Relaxed crystal structures

SrBiMn2O6 (I4mm), relaxed in r2SCAN:
{"group": "I4mm", "cell": {"a": 5.458, "c": 7.792}, "sites": [["Sr", "2a", 0, 0, 0], ["Bi", "2a", 0, 0, 0.4564], ["Mn", "4b", 0, 0.5, 0.2559], ["O", "4b", 0, 0.5, 0.0137], ["O", "8c", 0.2385, 0.2385, 0.2737]]}

BiCrTeO6 (P-31c), relaxed in r2SCAN:
{"group": "P-31c", "cell": {"a": 5.174, "c": 9.975}, "sites": [["Bi", "2b", 0, 0, 0], ["Cr", "2c", "1/3", "2/3", 0.25], ["Te", "2d", "2/3", "1/3", 0.25], ["O", "12i", 0.0071, 0.373, 0.6426]]}

Sr2BiIrO6 (C2/m), relaxed in r2SCAN:
{"group": "C2/m", "cell": {"a": 9.996, "b": 5.863, "c": 5.964, "beta": 124.83}, "sites": [["Sr", "4i", 0.2445, 0, 0.7268], ["Bi", "2a", 0, 0, 0], ["Ir", "2d", 0, 0.5, 0.5], ["O", "4i", 0.2769, 0, 0.1791], ["O", "8j", 0.057, 0.2625, 0.3266]]}

Bi3Cu2Sb3O14 (R-3m), relaxed in r2SCAN:
{"group": "R-3m", "cell": {"a": 7.442, "c": 17.471}, "sites": [["Bi", "9d", 0.5, 0, 0.5], ["Cu", "3a", 0, 0, 0], ["Cu", "3b", 0, 0, 0.5], ["Sb", "9e", 0.5, 0, 0], ["O", "6c", 0, 0, 0.1079], ["O", "18h", 0.1313, 0.8687, 0.6881], ["O", "18h", 0.1424, 0.8576, 0.4436]]}
